Relaxed structures from a DFT study of an N vacancy near the interface of SiO2 on Si3N4

They can include metastable forms and reference structures, such as a clean host or a free molecule. Learned potentials proposed many of the starting structures, and made any amorphous part.

A periodic cell (H22N161O150Si194, charge -1), relaxed in HSE06:
527
Lattice="11.3 11.3 0 -11.3 11.3 0 0.0291 0.0511 25.4063" pbc="T T T"
O -4.999 10.141 0.147
O 6.305 10.148 0.137
Si 6.871 8.628 0.231
Si -4.43 8.623 0.252
Si -8.078 9.724 0.315
Si 3.218 9.726 0.306
O -0.796 10.586 0.318
O 10.496 10.589 0.331
O -2.28 17.189 0.343
N 1.797 17.773 0.348
O -2.302 5.914 0.377
N 1.79 6.468 0.356
N -0.581 7.867 0.444
N -0.578 19.168 0.423
Si -1.67 2.257 0.707
Si -1.667 13.549 0.687
O 5.005 5.915 0.78
N -7.104 8.363 0.822
N 4.196 8.365 0.802
O 5.007 17.216 0.797
O -0.217 2.947 0.947
N 1.68 9.265 0.879
O -0.218 14.246 0.936
N 1.68 20.566 0.877
Si 1.154 2.026 1.066
N -7.52 11.141 1.096
N 3.781 11.141 1.088
Si 1.155 13.328 1.055
Si -5.166 16.089 1.071
Si 6.138 16.092 1.093
N -2.997 3.101 1.318
Si 3.481 3.833 1.332
Si -5.79 10.908 1.293
Si 5.512 10.908 1.286
N -2.998 14.393 1.287
Si 3.486 15.134 1.331
Si -1.292 6.619 1.426
Si -1.285 17.912 1.394
N -5.031 12.335 1.624
N 6.273 12.334 1.632
O -8.743 13.845 1.684
O 2.557 13.847 1.674
N -6.208 14.812 1.721
N 5.094 14.81 1.731
N -4.67 7.963 1.837
N 6.631 7.964 1.811
N -2.037 12.168 1.816
N 9.264 12.173 1.834
Si -0.676 11.13 1.877
Si 10.621 11.13 1.889
N -0.103 5.507 2.018
Si 1.518 6.132 1.977
N -0.091 16.808 1.996
Si 1.528 17.436 1.969
Si -3.522 12.897 2.074
Si 7.778 12.898 2.095
N 0.679 0.883 2.217
N 0.679 12.185 2.206
N 2.714 4.964 2.338
N 2.72 16.266 2.338
N -4.188 5.282 2.445
Si -6.265 8.415 2.383
Si 5.036 8.41 2.361
N -4.179 16.58 2.409
Si 1.303 9.193 2.575
Si 1.307 20.495 2.575
Si -5.779 13.457 2.724
Si 5.519 13.452 2.732
Si -3.266 3.894 2.832
N -0.317 9.775 2.848
N 5.204 10.048 2.797
N -6.095 10.055 2.808
Si -3.259 15.194 2.797
N -2.152 7.111 2.91
H -1.03 9.062 2.949
Si -7.544 11.022 2.892
Si 3.756 11.015 2.886
Si -3.902 18.22 2.932
N -2.146 18.412 2.871
H -1.025 20.352 2.936
N -0.315 21.071 2.853
Si -3.906 6.924 2.965
N 1.462 7.544 3.078
N 1.477 18.845 3.076
H 3.623 6.863 3.425
N -4.22 13.849 3.407
N 7.072 13.843 3.429
Si -0.317 15.916 3.449
Si -0.327 4.621 3.477
N -8.917 10.184 3.516
N 2.379 10.184 3.511
H 3.624 18.185 3.472
N -6.991 12.569 3.634
N 4.305 12.561 3.633
N 0.869 3.424 3.739
N -6.896 7.483 3.692
N 4.399 7.463 3.651
N 0.878 14.723 3.733
N -1.802 15.137 3.73
Si 0.707 1.694 3.83
N -1.814 3.849 3.77
Si 2.374 4.237 3.848
Si 0.707 12.991 3.822
Si 2.38 15.539 3.848
H -1.559 1.913 4.119
H -1.563 13.2 4.093
N -0.838 1.288 4.444
N -0.842 12.582 4.43
Si -1.651 6.719 4.548
N 6.813 7.367 4.545
Si -1.641 18.02 4.506
N -4.481 7.38 4.585
N -0.138 17.295 4.629
N 2.402 5.665 4.723
N -0.148 5.995 4.656
Si 1.335 6.919 4.727
N 2.415 16.965 4.73
Si 1.344 18.216 4.722
N -9.34 12.44 4.895
N 1.957 12.441 4.892
N 3.417 3.523 4.995
N 3.428 14.823 4.992
N -2.87 5.558 5.127
Si 5.228 7.186 5.127
Si -9.415 10.719 5.102
Si 1.883 10.718 5.098
Si -7.78 13.162 5.107
Si 3.52 13.159 5.104
N -2.86 16.855 5.064
Si -6.063 7.201 5.165
H -3.884 13.763 5.196
H 7.422 13.753 5.229
Si -2.275 15.328 5.448
Si -2.275 4.027 5.494
N 0.31 10.427 5.665
N 0.316 21.727 5.673
Si -1.036 11.619 5.77
Si 10.273 11.625 5.783
N -2.041 19.079 5.809
Si -3.522 6.855 5.931
N -2.045 7.785 5.851
Si -3.52 18.139 5.88
Si 3.284 4.99 5.963
N 4.848 5.656 6
N -3.242 14.019 5.954
N 8.065 14.007 5.986
Si 3.305 16.286 5.962
N 4.866 16.959 6.021
N 1.847 7.703 6.2
N -8.242 10.143 6.245
N 3.058 10.144 6.234
N 1.852 18.996 6.207
N -2.399 10.689 6.264
N 8.913 10.692 6.26
H -0.49 5.03 6.443
H -5.766 10.662 6.442
H 5.536 10.66 6.432
H -0.485 16.338 6.376
N 5.052 8.27 6.492
N -6.247 8.272 6.552
N -1.158 4.319 6.712
N -7.133 12.832 6.681
N 4.173 12.834 6.677
N -1.155 15.635 6.66
Si -7.954 8.524 6.797
Si 3.352 8.517 6.782
Si -2.015 9.097 6.893
Si -2.013 20.387 6.86
Si -7.038 11.134 6.981
Si 4.263 11.131 6.969
N -0.586 0.861 7.324
N -0.596 12.17 7.304
N -4.303 17.829 7.34
N 2.251 5.175 7.363
N -4.308 6.559 7.402
Si 0.337 10.661 7.371
N 2.276 16.473 7.368
Si -5.53 16.568 7.417
Si 5.788 16.568 7.438
Si 0.341 21.951 7.38
Si -3.847 13.797 7.544
Si 7.462 13.778 7.577
N -5.253 14.84 7.634
Si 1.823 6.809 7.743
N 7.687 9.144 7.674
N -3.62 9.169 7.732
Si -3.337 10.905 7.742
Si 7.956 10.877 7.734
N 6.06 14.841 7.659
Si 1.823 18.095 7.74
Si 6.326 8.113 7.774
Si -4.984 8.141 7.851
N -0.557 9.308 7.943
N -4.521 12.178 7.911
N 6.777 12.157 7.923
N -0.55 20.585 7.933
N -9.687 11.523 8.145
N 1.613 11.551 8.109
Si 4.673 13.839 8.087
Si -6.64 13.852 8.087
Si -1.066 15.115 8.248
N 0.573 3.165 8.325
Si -1.062 3.793 8.305
N 3.168 7.698 8.308
N 0.569 14.48 8.263
N 3.158 18.993 8.323
Si 0.507 1.501 8.434
Si 0.504 12.817 8.399
N -2.388 2.7 8.546
N -2.39 14.031 8.5
Si 1.953 4.088 8.648
Si 1.95 15.37 8.628
N -7.106 10.856 8.706
N 4.178 10.854 8.688
N 4.872 5.528 8.829
N 0.571 6.986 8.931
N -8.053 14.386 8.868
N 3.263 14.398 8.872
N 4.899 16.847 8.851
N 0.577 18.259 8.936
N 8.832 11.113 9.191
N -2.439 11.176 9.178
Si 5.633 11.643 9.248
Si -5.656 11.685 9.236
N 5.659 8.098 9.344
Si 0.228 8.637 9.3
Si 0.228 19.914 9.29
Si 4.306 7.022 9.447
Si -8.727 10.993 9.44
Si 2.562 11.011 9.406
Si 4.291 18.32 9.439
N -5.692 8.154 9.46
N -1.056 4.867 9.635
Si 9.363 12.709 9.603
Si -1.914 12.774 9.576
N -1.093 16.174 9.592
H -6.052 16.27 9.586
H 5.256 16.283 9.611
N 5.08 13.148 9.704
N -6.224 13.171 9.708
N 1.66 9.609 9.841
N 1.681 20.86 9.858
N -0.253 1.233 9.979
N -0.233 12.589 9.962
H -1.925 4.957 10.139
H -1.949 16.176 10.126
N 1.753 4.893 10.16
Si 0.281 5.777 10.21
N 1.698 16.141 10.158
Si 0.236 17.053 10.203
N 6.387 10.578 10.3
N -4.848 10.657 10.288
Si -7.754 13.633 10.422
Si 3.556 13.606 10.409
N 2.387 12.323 10.647
Si 7.972 11.106 10.675
Si -3.265 11.19 10.667
N -8.921 12.321 10.671
Si 5.733 9.01 10.795
Si -5.442 9.149 10.839
N -0.409 8.744 10.888
N -0.403 19.991 10.881
N 8.381 12.803 10.982
N -2.89 12.889 10.965
N 3.856 17.798 11.029
N 3.915 6.595 11.061
H -2.466 7.047 11.055
H -2.516 18.374 11.053
Si 3.001 5.135 11.349
Si 2.917 16.328 11.346
Si 0.61 0.846 11.381
Si 0.632 12.196 11.37
Si 1.172 9.273 11.454
Si 1.167 20.511 11.455
N -7.61 14.829 11.691
N 3.66 14.787 11.701
N -0.068 6.324 11.826
Si -1.292 7.568 11.773
N -0.144 17.566 11.838
Si -1.335 18.862 11.778
O -4.259 8.758 11.915
N -6.837 9.177 11.908
O 6.893 8.685 11.952
N -2.611 10.777 12.221
Si -7.544 7.642 12.311
N 2.113 8.118 12.3
Si 3.995 8.06 12.295
N -10.355 10.668 12.275
N 0.959 10.737 12.281
N 8.556 10.687 12.251
N 2.031 19.317 12.39
Si 8.992 12.389 12.501
Si -2.245 12.49 12.476
N -0.592 1.521 12.607
N -0.554 12.933 12.584
O 2.278 5.463 12.775
O 2.219 16.723 12.77
Si 1.269 6.717 12.868
O 5.595 16.032 12.936
Si 1.143 17.925 12.931
Si 7.249 9.887 13.014
Si -3.868 9.952 12.993
N -5.223 11.074 13.027
O -5.698 16.083 12.96
N 5.89 10.961 13.113
Si 4.513 14.827 13.249
Si -6.776 14.877 13.242
N -1.701 8.182 13.32
Si -6.696 10.25 13.307
N -1.649 19.509 13.329
H -1.205 20.415 13.423
O -8.041 11.134 13.511
H -1.088 8.948 13.579
Si 4.391 10.139 13.604
O 5.364 13.521 13.585
O -5.899 13.572 13.587
N -6.651 7.055 13.745
N 4.852 7.224 13.744
O 3.181 11.265 13.749
O -3.276 12.95 13.667
O 7.941 12.868 13.658
Si -9.597 10.742 13.794
Si -5.3 5.961 13.906
O -3.859 6.761 13.887
Si 1.635 10.793 13.851
Si -4.812 12.464 13.947
Si -5.225 17.322 13.901
O -3.716 18.005 13.89
Si 6.406 12.37 13.961
Si 0.057 1.838 14.133
Si 0.056 13.204 14.135
O 1.117 3.05 14.191
O 1.204 14.331 14.15
O 0.86 6.939 14.438
Si -2.9 7.951 14.509
O 0.849 18.182 14.516
Si -2.857 19.261 14.52
O 3.557 3.731 14.587
N -3.742 9.453 14.64
O -10.398 11.844 14.625
O 3.583 15.048 14.606
O 1.481 9.441 14.687
N 7.499 9.399 14.66
O 0.735 11.837 14.669
O 1.553 20.721 14.675
N -6.461 9.55 14.888
O -1.111 2.083 15.201
Si -6.783 7.921 15.235
N 4.782 9.629 15.236
O -1.062 13.59 15.216
O -5.111 5.166 15.317
Si 4.569 7.947 15.293
O -5.077 16.513 15.318
Si 2.206 3.283 15.384
Si 1.564 8.019 15.425
Si 2.233 14.565 15.39
O -4.925 11.842 15.459
O 6.392 11.834 15.507
Si 1.541 19.321 15.457
Si -5.025 10.202 15.615
Si 6.309 10.201 15.733
O 3.07 7.564 15.755
O 3.058 18.92 15.837
O -2.205 7.776 15.956
O -2.159 19.101 15.973
O -8.891 13.177 16.227
O 2.417 13.152 16.211
O -5.663 7.407 16.319
O 1.495 4.35 16.433
O 5.636 7.404 16.424
O 1.49 15.623 16.428
Si -4.97 5.977 16.701
Si -4.943 17.28 16.724
Si -1.09 1.964 16.803
O -0.797 5.815 16.818
Si -1.065 13.336 16.806
O -0.776 17.124 16.836
O 0.872 8.215 16.871
O 0.834 19.553 16.882
Si -2.008 6.798 17.222
O -5.151 9.969 17.228
O -2.543 12.845 17.161
O 8.743 12.795 17.224
Si -1.984 18.118 17.237
O 0.09 0.989 17.293
O -3.478 6.101 17.322
O 0.089 12.324 17.282
O -3.446 17.41 17.345
Si 0.182 4.656 17.372
O 6.374 10.013 17.357
Si -9.604 12.211 17.365
Si 1.693 12.204 17.358
Si 0.203 15.97 17.396
O -0.786 3.38 17.475
O -9.329 10.589 17.484
O 1.946 10.584 17.481
O -0.766 14.703 17.579
O -5.782 16.394 17.742
O 5.477 16.439 17.746
Si 1.227 9.243 18.08
Si 1.227 20.566 18.097
O -6.58 14.077 18.394
O 4.723 14.094 18.379
Si -5.457 10.761 18.612
Si -3.307 13.067 18.553
Si 7.992 13.115 18.606
O -3.991 14.53 18.633
O 7.316 14.589 18.592
O -1.651 7.504 18.652
O -0.205 9.674 18.715
Si 5.895 10.801 18.686
O 4.414 11.454 18.746
O -4.447 11.983 18.709
O -9.014 12.882 18.72
O 2.301 12.877 18.704
Si -5.464 15.196 18.748
Si 5.83 15.223 18.733
O -1.625 18.831 18.667
O -0.195 21.014 18.736
O -6.908 11.455 18.774
O 0.564 5.041 18.881
O 6.828 12.08 18.874
O 0.63 16.396 18.882
Si -7.455 12.938 19.136
Si 3.862 12.936 19.115
O 2.106 8.412 19.192
O 2.103 19.712 19.194
Si -1.318 8.833 19.535
Si -1.308 20.162 19.55
O -2.226 12.757 19.704
O -2.73 9.57 19.779
O 8.579 9.595 19.804
O 9.084 12.841 19.758
O -5.255 9.823 19.925
O 6.05 9.873 20.011
O 3.842 6.563 20.2
O -5.544 15.923 20.183
O 5.759 15.936 20.175
O 3.846 17.87 20.208
Si 0.733 4.955 20.479
Si 2.507 7.466 20.461
Si 0.754 16.268 20.482
Si 2.512 18.774 20.471
O 1.84 3.804 20.724
O -7.378 13.403 20.68
O 3.933 13.401 20.662
O 1.85 15.105 20.719
O 1.311 6.429 20.88
Si -3.925 9.833 20.854
Si 7.402 9.854 20.902
O 1.325 17.738 20.914
O -0.691 8.734 21.044
Si 4.845 5.615 21.072
Si 4.846 16.915 21.076
O -0.669 20.064 21.053
Si -2.32 12.271 21.241
O -0.642 4.543 21.292
Si 8.999 12.304 21.28
O -0.633 15.84 21.268
Si 3.136 3.243 21.508
O -3.63 11.315 21.496
Si 3.146 14.534 21.496
O -1.058 11.344 21.625
O 7.716 11.325 21.555
O 10.281 11.384 21.624
O 2.869 8.431 21.723
O 2.885 19.751 21.721
O 4.003 15.836 21.948
O 3.995 4.545 21.951
O -5.509 6.533 21.986
O 5.792 6.544 21.969
O -4.032 8.704 22.013
O 7.302 8.705 22.037
O -2.322 13.696 22.015
O -2.331 2.413 22.082
Si -0.461 9.935 22.137
Si -0.436 21.27 22.141
O 1.115 10.242 22.368
O -10.158 10.267 22.378
Si -1.247 14.845 22.436
Si -1.246 3.562 22.475
O -8.63 13.77 22.822
O 2.672 13.76 22.808
Si -4.491 7.4 22.881
Si 6.816 7.394 22.874
O -0.005 2.69 23.005
Si -9.098 9.201 22.968
Si 2.185 9.188 22.965
O -0.002 13.985 22.982
O -3.214 6.481 23.285
O -3.214 17.766 23.269
O -1.168 9.436 23.499
O -1.15 20.772 23.498
Si 1.416 2.946 23.687
O -1.95 4.348 23.707
Si 1.416 14.241 23.671
O -1.968 15.617 23.668
O 1.462 15.918 23.747
O 1.454 4.623 23.753
O 1.273 8.135 23.801
O 1.285 19.444 23.793
O 3.672 6.543 24.013
O 3.683 17.843 24.017
O -8.067 9.817 24.069
O 3.213 9.819 24.06
Si -2.964 5.367 24.448
N -5.185 7.783 24.401
N 6.114 7.782 24.386
Si -2.963 16.646 24.423
Si 2.538 5.505 24.591
Si 2.544 16.803 24.586
H -1.759 13.123 24.719
H 9.525 13.136 24.739
O 1.507 1.892 24.914
O 1.505 13.192 24.902
O -4.368 4.757 25.03
O -4.373 16.049 25.009
Si -6.589 7.161 25.145
Si 4.71 7.162 25.131
Si -1.339 9.263 25.091
Si -1.337 20.572 25.084
O 3.349 4.235 25.19
O 3.358 15.538 25.19
O 8.443 8.886 25.333
Si 1.074 7.987 25.393
O -2.859 8.89 25.362
Si 1.079 19.291 25.383
